Relaxed point defects in Ge2TaNb3Te8 (P1)

Each is one defect in a periodic cell, named by the atoms that it adds and removes. Nearby atoms may have rearranged, and its site needn't be the most stable one. Unless it was free, the lattice is the bulk crystal's, which may come from another functional.

One Ge vacancy (Ge7Nb12Ta4Te32, charge -4), loosely relaxed in r2SCAN+rVV10:
55
Lattice="5.4989 5.9537 -7.1986 -7.4592 5.9423 -7.1923 -5.4849 9.9208 7.1929" pbc="T T T"
Te 0.411 10.784 -9.106
Te -2.866 12.99 -9.088
Te -5.63 14.849 -9.105
Te -2.502 9.101 -8.962
Te -5.898 10.694 -8.957
Ge -7.45 5.951 -7.184
Ge -1.001 5.995 -7.19
Nb -3.513 7.178 -7.194
Nb 2.963 7.25 -7.195
Ta -6.813 8.608 -7.197
Ta -0.318 8.667 -7.193
Nb -1.611 11.222 -7.199
Nb -4.926 12.645 -7.197
Ge -7.442 13.839 -7.201
Ge -0.998 13.882 -7.208
Nb -3.531 15.174 -7.2
Ta -6.773 16.588 -7.196
Ge -4.21 17.847 -7.198
Te -2.512 9.11 -5.429
Te -5.898 10.694 -5.441
Te -2.81 4.991 -5.28
Te 3.649 5.03 -5.291
Te -5.579 6.843 -5.308
Te 0.858 6.893 -5.283
Te -8.818 9.021 -5.283
Te 0.412 10.794 -5.296
Te -2.867 12.984 -5.312
Te -5.63 14.841 -5.29
Te -8.848 16.917 -5.294
Te -6.06 18.751 -5.292
Te -1.363 3.076 -1.909
Te -1.836 7.006 -1.919
Te -4.633 8.868 -1.906
Te -7.843 10.98 -1.91
Te -1.393 10.974 -1.907
Te -5.057 12.816 -1.902
Te 1.401 12.808 -1.901
Te -8.294 14.925 -1.915
Te -1.834 14.961 -1.9
Te -11.063 16.767 -1.884
Te -4.621 16.833 -1.908
Ge -3.233 3.962 0
Nb -0.659 5.219 -0.004
Nb -3.937 6.636 -0.008
Nb -2.542 9.177 -0.006
Ta -5.776 10.637 -0.004
Ge -3.231 11.899 -0.002
Nb -7.15 13.162 -0.003
Nb -0.687 13.17 -0.001
Nb -10.39 14.574 0.001
Nb -3.921 14.632 -0.002
Te -1.846 6.988 1.902
Te -4.635 8.854 1.889
Te -7.846 10.983 1.9
Te -5.055 12.822 1.897

One Ge vacancy (Ge7Nb12Ta4Te32, charge -1, atomic moments summing to 0.8 μB), relaxed in r2SCAN+rVV10:
55
Lattice="5.4989 5.9537 -7.1986 -7.4592 5.9423 -7.1923 -5.4849 9.9208 7.1929" pbc="T T T"
Te -2.342 9.003 -9.102
Te 0.448 10.819 -9.097
Te -2.815 12.971 -9.103
Te -5.62 14.847 -9.099
Ge -0.989 5.952 -7.199
Nb -3.503 7.224 -7.197
Nb 2.883 7.16 -7.192
Ta -6.636 8.643 -7.192
Ta -0.275 8.647 -7.192
Ge -4.181 9.914 -7.201
Ge 2.287 9.881 -7.2
Nb -1.642 11.182 -7.196
Nb -4.899 12.638 -7.2
Nb -3.526 15.163 -7.203
Ta -6.781 16.629 -7.202
Te 3.674 5.082 -5.354
Te -5.665 6.813 -5.367
Te -2.805 5.053 -5.275
Te 0.828 6.839 -5.276
Te -8.764 8.889 -5.338
Te -2.344 8.997 -5.287
Te -6.035 10.845 -5.309
Te 0.448 10.823 -5.299
Te -2.816 12.97 -5.292
Te -5.621 14.836 -5.305
Te -8.851 16.915 -5.307
Te -6.113 18.858 -5.348
Te 1.421 4.9 -1.894
Te -1.833 7 -1.904
Te -4.637 8.864 -1.906
Te -7.877 10.983 -1.91
Te -1.394 10.968 -1.898
Te -5.092 12.808 -1.912
Te 1.34 12.91 -1.873
Te -8.286 14.993 -1.933
Te -4.654 16.781 -1.925
Te -1.308 2.942 -1.85
Te -1.8 15.018 -1.843
Te -11.139 16.752 -1.842
Nb -0.669 5.198 -0.001
Nb -3.921 6.659 -0.002
Ge -6.478 7.937 -0.003
Ge 0 7.944 -0.005
Nb -2.549 9.187 -0.004
Ta -5.807 10.643 -0.008
Ge -9.735 11.929 -0.006
Ge -3.258 11.904 -0.004
Nb -7.177 13.175 -0.012
Nb -0.792 13.188 -0.01
Nb -3.948 14.594 -0.008
Nb -10.336 14.653 -0.013
Te -1.837 6.991 1.901
Te -4.64 8.862 1.894
Te -7.88 10.987 1.896
Te -5.091 12.801 1.893

One Ge vacancy (Ge7Nb12Ta4Te32, charge -3, atomic moments summing to 0.7 μB), relaxed in r2SCAN+rVV10:
55
Lattice="5.4989 5.9537 -7.1986 -7.4592 5.9423 -7.1923 -5.4849 9.9208 7.1929" pbc="T T T"
Te 0.416 10.794 -9.103
Te -2.875 12.946 -9.088
Te -5.628 14.845 -9.097
Te -2.452 9.079 -9.003
Te -5.954 10.719 -8.994
Ge -7.44 5.962 -7.188
Ge -0.982 5.979 -7.193
Nb -3.477 7.203 -7.196
Nb 2.967 7.236 -7.197
Ta -6.805 8.649 -7.195
Ta -0.305 8.659 -7.196
Ge 2.261 9.915 -7.199
Nb -1.625 11.189 -7.199
Nb -4.945 12.622 -7.198
Ge -1.006 13.871 -7.206
Nb -3.534 15.149 -7.198
Ta -6.77 16.592 -7.195
Ge -4.21 17.846 -7.198
Te -2.456 9.082 -5.388
Te -5.954 10.721 -5.403
Te -2.814 4.998 -5.289
Te 3.661 5.03 -5.292
Te -5.567 6.898 -5.315
Te 0.867 6.882 -5.289
Te -8.834 9.015 -5.288
Te 0.416 10.799 -5.299
Te -2.875 12.938 -5.31
Te -5.629 14.832 -5.295
Te -8.844 16.923 -5.295
Te -6.05 18.763 -5.295
Te -1.377 3.072 -1.905
Te -1.846 7.015 -1.914
Te -4.642 8.866 -1.905
Te -7.853 10.968 -1.906
Te -1.386 10.978 -1.906
Te -5.062 12.808 -1.902
Te 1.41 12.819 -1.902
Te -8.297 14.927 -1.907
Te -1.823 14.959 -1.903
Te -11.052 16.826 -1.879
Te -4.613 16.82 -1.907
Nb -0.677 5.228 -0.003
Nb -3.942 6.647 -0.004
Ge 0.005 7.907 -0.006
Nb -2.549 9.186 -0.005
Ta -5.784 10.632 -0.005
Ge -3.23 11.897 -0.004
Nb -7.15 13.156 -0.002
Nb -0.677 13.173 -0.002
Nb -10.389 14.598 -0.001
Nb -3.912 14.618 -0.002
Te -1.853 6.999 1.905
Te -4.644 8.856 1.892
Te -7.854 10.97 1.9
Te -5.058 12.811 1.897

One Ta vacancy (Ge8Nb12Ta3Te32, charge -1), loosely relaxed in r2SCAN+rVV10:
55
Lattice="5.4989 5.9537 -7.1986 -7.4592 5.9423 -7.1923 -5.4849 9.9208 7.1929" pbc="T T T"
Te -2.35 9.013 -9.094
Te 0.384 10.85 -9.11
Te -2.833 12.98 -9.104
Te -5.619 14.837 -9.095
Ge -0.982 5.962 -7.206
Ge -7.42 6.061 -7.201
Nb -3.513 7.23 -7.207
Nb 2.972 7.264 -7.19
Ta -0.3 8.663 -7.207
Ge -4.343 9.848 -7.197
Ge 2.254 9.904 -7.209
Nb -1.682 11.182 -7.206
Nb -4.934 12.625 -7.201
Ge -7.443 13.837 -7.195
Nb -3.525 15.16 -7.202
Ta -6.781 16.587 -7.192
Te -5.629 6.813 -5.364
Te -2.814 5.04 -5.296
Te 3.672 5.043 -5.317
Te 0.861 6.864 -5.312
Te -2.343 9.002 -5.306
Te -6.01 10.841 -5.278
Te 0.385 10.842 -5.306
Te -2.833 12.966 -5.303
Te -5.613 14.824 -5.301
Te -8.841 16.909 -5.286
Te -6.056 18.757 -5.309
Te -1.51 3.125 -1.94
Te 1.452 4.896 -1.924
Te -1.823 6.96 -1.859
Te -4.612 8.87 -1.908
Te -7.849 10.984 -1.9
Te -1.382 10.964 -1.903
Te -5.055 12.814 -1.892
Te 1.403 12.808 -1.897
Te -8.298 14.958 -1.916
Te -1.816 14.966 -1.88
Te -4.61 16.799 -1.899
Te -11.12 16.741 -1.848
Nb -0.584 5.085 -0.005
Nb -3.948 6.644 -0.006
Ge -6.478 7.936 -0.008
Nb -2.523 9.173 0
Ta -5.772 10.637 -0.002
Ge -9.703 11.901 -0.001
Ge -3.22 11.895 0.005
Nb -7.144 13.177 -0.003
Nb -0.677 13.168 -0.002
Nb -10.386 14.6 -0.004
Nb -3.893 14.609 0
Te -1.512 3.132 1.936
Te -1.826 6.945 1.856
Te -4.615 8.854 1.898
Te -7.847 10.979 1.897
Te -5.059 12.813 1.894

One Ta vacancy (Ge8Nb12Ta3Te32, charge -3), relaxed in r2SCAN+rVV10:
55
Lattice="5.4989 5.9537 -7.1986 -7.4592 5.9423 -7.1923 -5.4849 9.9208 7.1929" pbc="T T T"
Te -2.336 9.006 -9.101
Te 0.398 10.834 -9.108
Te -2.811 12.983 -9.107
Te -5.611 14.853 -9.102
Ge -0.998 5.961 -7.197
Nb 2.947 7.178 -7.2
Nb -3.538 7.251 -7.203
Ta -0.284 8.657 -7.201
Ge -4.349 9.846 -7.199
Ge 2.28 9.862 -7.211
Nb -1.668 11.167 -7.202
Nb -4.921 12.638 -7.201
Ge -7.432 13.851 -7.201
Ge -0.97 13.874 -7.207
Nb -3.519 15.163 -7.204
Ta -6.768 16.605 -7.197
Te -2.836 5.034 -5.301
Te 3.639 4.995 -5.289
Te -5.661 6.831 -5.341
Te 0.862 6.86 -5.302
Te -2.332 8.997 -5.292
Te 0.403 10.828 -5.305
Te -5.989 10.888 -5.271
Te -2.811 12.973 -5.303
Te -5.61 14.842 -5.301
Te -8.837 16.914 -5.293
Te -6.054 18.777 -5.305
Te -1.45 3.104 -1.899
Te 1.469 4.94 -1.931
Te -1.815 6.953 -1.866
Te -4.606 8.862 -1.91
Te -7.852 10.977 -1.905
Te -1.383 10.973 -1.9
Te -5.072 12.8 -1.895
Te 1.402 12.83 -1.904
Te -1.852 14.92 -1.912
Te -8.316 14.96 -1.904
Te -11.15 16.762 -1.867
Te -4.617 16.793 -1.905
Ge -0.01 0.246 -0.005
Nb -0.566 5.097 -0.005
Nb -3.935 6.636 -0.005
Nb -2.518 9.168 -0.002
Ta -5.778 10.63 -0.002
Ge -9.719 11.917 0.001
Ge -3.227 11.892 0.008
Nb -7.156 13.161 -0.002
Nb -0.694 13.188 -0.005
Nb -10.392 14.614 -0.006
Nb -3.935 14.588 0.002
Te -1.45 3.109 1.89
Te -1.818 6.94 1.858
Te -4.611 8.849 1.899
Te -7.853 10.974 1.9
Te -5.078 12.797 1.902

One Ta vacancy (Ge8Nb12Ta3Te32, charge -2, atomic moments summing to 0.8 μB), relaxed in r2SCAN+rVV10:
55
Lattice="5.4989 5.9537 -7.1986 -7.4592 5.9423 -7.1923 -5.4849 9.9208 7.1929" pbc="T T T"
Te -2.345 9.014 -9.099
Te 0.392 10.841 -9.109
Te -2.817 12.983 -9.106
Te -5.612 14.845 -9.099
Ge -0.991 5.962 -7.202
Ge -7.449 6.132 -7.199
Nb -3.523 7.244 -7.207
Nb 2.954 7.225 -7.195
Ta -0.291 8.663 -7.203
Ge -4.354 9.845 -7.197
Ge 2.269 9.885 -7.207
Nb -1.675 11.174 -7.203
Nb -4.924 12.633 -7.202
Ge -7.436 13.843 -7.199
Nb -3.521 15.162 -7.203
Ta -6.774 16.594 -7.195
Te -5.648 6.824 -5.355
Te -2.825 5.04 -5.299
Te 3.653 5.016 -5.309
Te 0.857 6.862 -5.307
Te -2.339 9.001 -5.298
Te 0.393 10.836 -5.303
Te -5.996 10.875 -5.271
Te -2.818 12.97 -5.302
Te -5.609 14.832 -5.301
Te -8.838 16.908 -5.289
Te -6.055 18.766 -5.308
Te -1.481 3.117 -1.921
Te 1.464 4.924 -1.932
Te -1.819 6.954 -1.863
Te -4.608 8.865 -1.909
Te -7.85 10.98 -1.904
Te -1.382 10.965 -1.902
Te -5.066 12.804 -1.893
Te 1.401 12.82 -1.9
Te -1.836 14.94 -1.888
Te -8.309 14.96 -1.91
Te -11.14 16.748 -1.858
Te -4.619 16.796 -1.902
Nb -0.569 5.091 -0.005
Nb -3.941 6.64 -0.004
Ge -6.472 7.927 -0.008
Nb -2.52 9.167 -0.001
Ta -5.777 10.633 -0.002
Ge -9.712 11.909 -0.002
Ge -3.224 11.89 0.007
Nb -7.151 13.169 -0.003
Nb -0.686 13.174 -0.003
Nb -10.389 14.608 -0.005
Nb -3.913 14.595 0.001
Te -1.474 3.121 1.914
Te -1.82 6.939 1.857
Te -4.612 8.851 1.899
Te -7.851 10.978 1.899
Te -5.071 12.803 1.897

One Ta vacancy (Ge8Nb12Ta3Te32, charge -4, atomic moments summing to 0.8 μB), relaxed in r2SCAN+rVV10:
55
Lattice="5.4989 5.9537 -7.1986 -7.4592 5.9423 -7.1923 -5.4849 9.9208 7.1929" pbc="T T T"
Te -2.327 9.001 -9.111
Te 0.39 10.84 -9.119
Te -5.974 10.859 -9.111
Te -2.818 12.984 -9.111
Te -5.618 14.854 -9.101
Ge -0.991 5.965 -7.197
Nb 2.952 7.173 -7.2
Nb -3.521 7.253 -7.205
Ta -0.275 8.669 -7.203
Ge -4.318 9.862 -7.202
Ge 2.279 9.866 -7.208
Nb -1.682 11.158 -7.203
Nb -4.917 12.641 -7.201
Ge -7.435 13.842 -7.198
Ge -0.978 13.867 -7.21
Nb -3.523 15.164 -7.205
Ta -6.769 16.603 -7.193
Te -5.651 6.844 -5.35
Te -2.831 5.031 -5.302
Te 3.64 4.989 -5.29
Te 0.864 6.858 -5.3
Te -2.319 8.994 -5.286
Te 0.395 10.837 -5.296
Te -5.971 10.87 -5.279
Te -2.813 12.972 -5.301
Te -5.61 14.842 -5.298
Te -8.838 16.915 -5.291
Te -6.049 18.776 -5.306
Te -1.482 3.092 -1.912
Te -1.818 6.966 -1.877
Te -4.61 8.865 -1.909
Te -7.851 10.977 -1.907
Te -1.383 10.972 -1.896
Te -5.069 12.797 -1.899
Te 1.403 12.828 -1.903
Te -1.851 14.912 -1.91
Te -8.313 14.957 -1.904
Te -11.144 16.768 -1.862
Te -4.618 16.791 -1.906
Ge -0.006 0.249 -0.003
Nb -0.592 5.137 -0.002
Nb -3.941 6.636 -0.005
Nb -2.522 9.167 0.001
Ta -5.779 10.63 -0.003
Ge -9.717 11.915 -0.002
Ge -3.227 11.891 0.009
Nb -7.153 13.16 -0.004
Nb -0.692 13.186 -0.004
Nb -10.387 14.615 -0.006
Nb -3.934 14.585 0.002
Te -1.477 3.092 1.903
Te -1.823 6.955 1.874
Te -4.619 8.85 1.898
Te -7.853 10.974 1.899
Te -5.078 12.796 1.904

One Nb vacancy (Ge8Nb11Ta4Te32, charge -1), relaxed in r2SCAN+rVV10:
55
Lattice="5.4989 5.9537 -7.1986 -7.4592 5.9423 -7.1923 -5.4849 9.9208 7.1929" pbc="T T T"
Te 0.442 10.797 -9.102
Te -2.834 12.967 -9.096
Te -5.606 14.843 -9.094
Te -2.383 9.035 -9.048
Te -6.024 18.817 -9.049
Ge -1.129 6.022 -7.201
Nb 2.944 7.205 -7.203
Ta -6.756 8.594 -7.187
Ta -0.278 8.622 -7.203
Ge -4.187 9.761 -7.208
Ge 2.263 9.901 -7.209
Nb -1.647 11.173 -7.207
Nb -4.911 12.614 -7.196
Ge -7.444 13.892 -7.194
Ge -0.972 13.876 -7.207
Nb -3.528 15.145 -7.194
Ta -6.741 16.62 -7.191
Te -2.386 9.033 -5.368
Te -2.784 4.999 -5.268
Te 3.611 5.009 -5.29
Te -5.73 6.805 -5.259
Te 0.877 6.847 -5.308
Te -8.844 9.002 -5.307
Te -6.037 10.813 -5.328
Te 0.438 10.803 -5.309
Te -2.827 12.949 -5.305
Te -5.607 14.827 -5.291
Te -8.818 16.931 -5.29
Te -6.034 18.827 -5.333
Te -1.376 3.056 -1.891
Te 1.418 4.877 -1.876
Te -1.83 7.029 -1.903
Te -4.622 8.868 -1.907
Te -7.855 10.955 -1.893
Te -1.355 10.988 -1.902
Te -5.072 12.794 -1.899
Te -8.271 14.92 -1.929
Te -1.87 14.935 -1.914
Te -11.214 16.735 -1.933
Te -4.609 16.786 -1.909
Ge -0.01 0.015 0
Nb -0.654 5.235 -0.004
Nb -3.916 6.659 -0.009
Nb -2.531 9.204 -0.002
Ta -5.785 10.626 -0.001
Ge -9.691 11.938 0.015
Ge -3.227 11.902 -0.001
Nb -7.176 13.155 -0.001
Nb -0.692 13.197 -0.003
Nb -3.942 14.605 -0.013
Nb -10.296 14.744 -0.001
Te -1.837 7.007 1.894
Te -4.627 8.85 1.894
Te -7.849 10.955 1.901
Te -5.073 12.804 1.888

One Nb vacancy (Ge8Nb11Ta4Te32, charge -3), relaxed in r2SCAN+rVV10:
55
Lattice="5.4989 5.9537 -7.1986 -7.4592 5.9423 -7.1923 -5.4849 9.9208 7.1929" pbc="T T T"
Te -2.351 9.006 -9.107
Te 0.421 10.829 -9.098
Te -2.846 12.977 -9.103
Te -5.638 14.89 -9.058
Te -6.004 18.707 -9.077
Nb -3.511 7.232 -7.205
Nb 2.947 7.197 -7.198
Ta -6.759 8.629 -7.197
Ta -0.292 8.657 -7.198
Ge -4.22 9.919 -7.209
Ge 2.269 9.89 -7.202
Nb -1.67 11.189 -7.197
Nb -4.934 12.651 -7.2
Ge -0.99 13.905 -7.193
Nb -3.516 15.183 -7.198
Ta -6.883 16.719 -7.197
Ge -7.443 21.581 -7.199
Te -2.837 5.039 -5.292
Te 3.702 5.048 -5.339
Te -5.6 6.917 -5.293
Te 0.863 6.864 -5.304
Te -8.839 8.974 -5.296
Te -2.358 9 -5.302
Te -6.053 10.83 -5.307
Te 0.42 10.826 -5.298
Te -2.851 12.968 -5.288
Te -5.64 14.878 -5.34
Te -8.909 16.881 -5.279
Te -5.996 18.709 -5.318
Te -1.382 3.028 -1.9
Te 1.402 4.891 -1.904
Te -1.846 6.988 -1.906
Te -4.644 8.856 -1.893
Te -1.45 10.931 -1.928
Te -7.833 10.972 -1.901
Te -5.102 12.803 -1.911
Te -8.318 14.968 -1.908
Te -1.786 14.975 -1.858
Te -11.091 16.842 -1.91
Te -4.617 16.795 -1.897
Nb -0.685 5.216 -0.004
Nb -3.93 6.655 0.002
Ge -0.025 7.971 -0.002
Nb -2.533 9.182 -0.001
Ta -5.778 10.657 0.001
Ge -9.727 11.951 0.006
Ge -3.11 11.966 -0.005
Nb -7.169 13.162 -0.002
Nb -3.916 14.563 -0.002
Nb -10.399 14.65 -0.002
Ge -6.461 15.862 -0.008
Te -1.846 6.976 1.905
Te -4.645 8.845 1.899
Te -7.832 10.971 1.907
Te -5.097 12.798 1.897

One Nb vacancy (Ge8Nb11Ta4Te32, charge -2, atomic moments summing to 0.7 μB), relaxed in r2SCAN+rVV10:
55
Lattice="5.4989 5.9537 -7.1986 -7.4592 5.9423 -7.1923 -5.4849 9.9208 7.1929" pbc="T T T"
Te -2.4 9.027 -9.061
Te 0.43 10.802 -9.1
Te -2.834 12.958 -9.103
Te -5.607 14.841 -9.093
Te -6.022 18.819 -9.046
Ge -7.454 5.976 -7.19
Ge -1.133 6.024 -7.2
Nb 2.955 7.207 -7.202
Ta -6.763 8.639 -7.195
Ta -0.291 8.612 -7.206
Ge -4.213 9.708 -7.21
Ge 2.257 9.901 -7.21
Nb -1.654 11.166 -7.21
Nb -4.916 12.609 -7.199
Ge -7.449 13.895 -7.195
Ge -0.981 13.868 -7.207
Nb -3.523 15.138 -7.193
Ta -6.738 16.621 -7.189
Te -2.403 9.024 -5.361
Te -2.768 4.973 -5.256
Te 3.618 5.018 -5.288
Te -5.705 6.808 -5.28
Te 0.883 6.858 -5.301
Te -8.84 9.004 -5.304
Te -6.049 10.836 -5.32
Te 0.426 10.804 -5.315
Te -2.828 12.937 -5.302
Te -5.607 14.822 -5.292
Te -8.817 16.932 -5.29
Te -6.033 18.83 -5.33
Te -1.375 3.057 -1.896
Te 1.402 4.901 -1.891
Te -1.841 7.036 -1.908
Te -4.627 8.871 -1.91
Te -7.856 10.952 -1.891
Te -1.353 10.994 -1.9
Te -5.062 12.793 -1.896
Te -8.254 14.888 -1.936
Te -1.862 14.941 -1.913
Te -11.182 16.733 -1.911
Te -4.598 16.794 -1.917
Nb -0.674 5.247 -0.005
Nb -3.923 6.663 -0.01
Nb -2.537 9.206 -0.003
Ta -5.783 10.625 0
Ge -9.688 11.931 0.019
Ge -3.225 11.909 0
Nb -7.169 13.149 0.003
Nb -0.688 13.2 0.001
Nb -3.933 14.615 -0.01
Nb -10.28 14.737 0.002
Te -1.85 7.012 1.896
Te -4.631 8.854 1.896
Te -7.846 10.948 1.904
Te -5.059 12.801 1.891

One Nb vacancy (Ge8Nb11Ta4Te32, charge -4, atomic moments summing to 0.8 μB), loosely relaxed in r2SCAN+rVV10:
55
Lattice="5.4989 5.9537 -7.1986 -7.4592 5.9423 -7.1923 -5.4849 9.9208 7.1929" pbc="T T T"
Te -2.403 8.999 -9.059
Te 0.422 10.81 -9.101
Te -2.838 12.952 -9.112
Te -5.612 14.842 -9.089
Te -6.024 18.805 -9.055
Ge -7.44 5.991 -7.184
Ge -1.085 6.009 -7.193
Nb 2.974 7.201 -7.201
Ta -0.283 8.608 -7.21
Ta -6.76 8.693 -7.198
Ge -4.228 9.66 -7.214
Ge 2.26 9.898 -7.216
Nb -1.66 11.16 -7.217
Nb -4.925 12.601 -7.206
Ge -0.989 13.86 -7.214
Nb -3.521 15.131 -7.193
Ta -6.741 16.622 -7.184
Te -2.409 8.998 -5.367
Te -2.737 4.982 -5.26
Te 3.614 5.012 -5.277
Te -5.706 6.834 -5.29
Te 0.907 6.883 -5.286
Te -8.831 9.01 -5.3
Te 0.416 10.811 -5.326
Te -6.06 10.865 -5.302
Te -2.83 12.925 -5.306
Te -5.609 14.816 -5.295
Te -8.822 16.93 -5.287
Te -6.031 18.817 -5.314
Te -1.365 3.057 -1.903
Te 1.385 4.922 -1.918
Te -1.845 7.041 -1.916
Te -4.627 8.877 -1.913
Te -7.859 10.945 -1.891
Te -1.359 10.995 -1.895
Te -5.06 12.791 -1.894
Te -8.222 14.905 -1.922
Te -1.866 14.935 -1.915
Te -11.193 16.755 -1.903
Te -4.578 16.802 -1.929
Nb -0.697 5.253 -0.009
Nb -3.927 6.667 -0.015
Ge 0.002 7.95 -0.003
Nb -2.542 9.207 -0.001
Ta -5.784 10.622 0.001
Ge -9.688 11.932 0.02
Ge -3.23 11.922 0.006
Nb -7.163 13.143 0.005
Nb -0.69 13.202 0.006
Nb -3.941 14.632 -0.003
Nb -10.299 14.695 0.005
Te -1.859 7.013 1.901
Te -4.638 8.849 1.896
Te -7.845 10.94 1.907
Te -5.056 12.798 1.899

One Te vacancy (Ge8Nb12Ta4Te31, charge -2), loosely relaxed in r2SCAN+rVV10:
55
Lattice="5.4989 5.9537 -7.1986 -7.4592 5.9423 -7.1923 -5.4849 9.9208 7.1929" pbc="T T T"
Te 0.387 10.807 -9.108
Te -2.823 12.977 -9.086
Te -5.585 14.843 -9.121
Te -2.425 9.046 -9.004
Ta -6.802 8.671 -7.331
Ge -0.992 5.971 -7.162
Nb -3.543 7.238 -7.172
Nb 2.973 7.243 -7.205
Ta -0.302 8.663 -7.19
Nb -1.654 11.197 -7.18
Nb -4.838 12.564 -7.205
Ge -0.982 13.88 -7.159
Nb -3.507 15.138 -7.187
Ta -6.75 16.558 -7.218
Ge -4.214 17.835 -7.197
Ge -4.446 9.994 -6.869
Te -8.663 9.153 -5.359
Te -2.856 5.023 -5.278
Te 3.678 5.045 -5.302
Te -5.664 6.917 -5.324
Te 0.896 6.905 -5.287
Te -2.368 9.008 -5.274
Te 0.45 10.825 -5.313
Te -2.874 12.909 -5.265
Te -5.631 14.757 -5.32
Te -8.816 16.888 -5.308
Te -6.053 18.747 -5.307
Te -1.421 3.034 -2.007
Te -1.899 7.042 -2.021
Te 1.472 4.838 -1.94
Te -4.659 8.883 -1.896
Te -7.831 10.977 -1.886
Te -1.375 10.969 -1.915
Te -5.073 12.81 -1.879
Te 1.413 12.811 -1.904
Te -1.839 14.939 -1.911
Te -8.306 14.953 -1.878
Te -11.061 16.788 -1.945
Te -4.63 16.798 -1.889
Nb -0.738 5.223 -0.195
Ge 0.046 7.834 -0.082
Ge -3.224 3.967 -0.021
Nb -3.937 6.66 -0.042
Nb -2.522 9.161 -0.033
Ta -5.773 10.639 0.029
Ge -3.217 11.883 0.003
Nb -7.155 13.163 0.025
Nb -0.67 13.157 -0.01
Nb -10.408 14.608 -0.001
Nb -3.913 14.619 0.009
Te -1.813 6.942 1.848
Te -4.597 8.845 1.903
Te -7.854 10.972 1.915
Te -5.049 12.818 1.911
Ge -5.494 9.945 7.151

One Te vacancy (Ge8Nb12Ta4Te31, charge -4), loosely relaxed in r2SCAN+rVV10:
55
Lattice="5.4989 5.9537 -7.1986 -7.4592 5.9423 -7.1923 -5.4849 9.9208 7.1929" pbc="T T T"
Te -5.58 14.871 -9.154
Te 0.406 10.778 -9.12
Te -2.833 12.986 -9.078
Te -2.471 9.081 -8.987
Te -5.831 10.663 -8.957
Ta -6.83 8.522 -7.281
Ge -0.965 5.976 -7.2
Nb -3.492 7.158 -7.226
Nb 2.983 7.261 -7.208
Ta -0.305 8.663 -7.192
Nb -1.614 11.211 -7.199
Nb -4.909 12.692 -7.179
Ge -0.967 13.873 -7.187
Nb -3.485 15.189 -7.205
Ta -6.737 16.57 -7.237
Ge -5.547 10.457 -6.183
Te -5.565 6.812 -5.362
Te -2.523 9.099 -5.433
Te -2.786 4.975 -5.306
Te 3.682 5.022 -5.316
Te 0.888 6.89 -5.29
Te -8.696 9.103 -5.34
Te 0.435 10.789 -5.314
Te -2.857 12.956 -5.308
Te -5.606 14.847 -5.313
Te -8.817 16.893 -5.327
Te -6.035 18.736 -5.326
Te -1.385 3.055 -1.973
Te -1.862 6.998 -2.005
Te -4.626 8.862 -1.923
Te -7.788 10.97 -1.922
Te -1.375 10.959 -1.944
Te -5.028 12.804 -1.918
Te 1.43 12.789 -1.934
Te -8.247 14.895 -1.93
Te -1.823 14.946 -1.931
Te -11.02 16.708 -1.943
Te -4.604 16.834 -1.907
Nb -0.621 5.245 -0.133
Ge 0.041 7.867 -0.086
Nb -2.506 9.146 -0.051
Ge -3.207 3.965 -0.029
Nb -3.925 6.631 -0.045
Ta -5.736 10.627 0.001
Ge -9.683 11.879 -0.022
Ge -3.195 11.879 -0.027
Nb -7.11 13.145 -0.013
Nb -0.664 13.15 -0.033
Nb -10.353 14.548 -0.035
Nb -3.893 14.625 -0.02
Te -1.786 6.946 1.856
Te -4.578 8.836 1.879
Te -7.811 10.985 1.897
Te -5.01 12.819 1.887
Ge -5.465 9.88 7.153

One Te vacancy (Ge8Nb12Ta4Te31, charge -3, atomic moments summing to 0.8 μB), loosely relaxed in r2SCAN+rVV10:
55
Lattice="5.4989 5.9537 -7.1986 -7.4592 5.9423 -7.1923 -5.4849 9.9208 7.1929" pbc="T T T"
Te -5.573 14.874 -9.154
Te -5.899 10.703 -9.054
Te 0.406 10.785 -9.108
Te -2.812 12.985 -9.095
Te -2.459 9.07 -9.001
Ta -6.824 8.537 -7.326
Ge -7.399 13.817 -7.263
Ge -0.982 5.98 -7.17
Nb -3.538 7.208 -7.21
Nb 2.963 7.247 -7.203
Ta -0.324 8.667 -7.184
Nb -1.621 11.211 -7.194
Nb -4.886 12.673 -7.226
Ge -0.964 13.876 -7.179
Nb -3.483 15.177 -7.21
Ta -6.739 16.574 -7.233
Ge -5.134 10.255 -6.422
Te -8.666 9.104 -5.353
Te -2.49 9.092 -5.352
Te -2.822 5.009 -5.29
Te 3.679 5.032 -5.311
Te -5.63 6.823 -5.35
Te 0.88 6.901 -5.277
Te 0.438 10.801 -5.306
Te -2.873 12.945 -5.311
Te -5.607 14.823 -5.32
Te -8.81 16.894 -5.318
Te -6.041 18.744 -5.323
Te -1.421 3.037 -1.99
Te -1.847 7.001 -1.986
Te -11.033 16.718 -1.964
Te -4.623 8.866 -1.904
Te -7.794 10.986 -1.909
Te -1.375 10.962 -1.932
Te -5.048 12.813 -1.896
Te 1.422 12.804 -1.927
Te -8.26 14.933 -1.9
Te -1.85 14.936 -1.929
Te -4.63 16.825 -1.89
Nb -0.637 5.212 -0.142
Ge 0.006 15.844 -0.067
Ge -3.214 3.956 -0.016
Nb -3.916 6.634 -0.033
Nb -2.498 9.151 -0.036
Ta -5.745 10.635 0.014
Ge -9.691 11.89 -0.016
Ge -3.204 11.88 -0.01
Nb -7.126 13.16 0.012
Nb -0.672 13.153 -0.029
Nb -10.373 14.572 -0.027
Nb -3.91 14.622 0
Te -1.772 6.936 1.852
Te -4.575 8.835 1.887
Te -7.828 10.979 1.903
Te -5.027 12.817 1.905
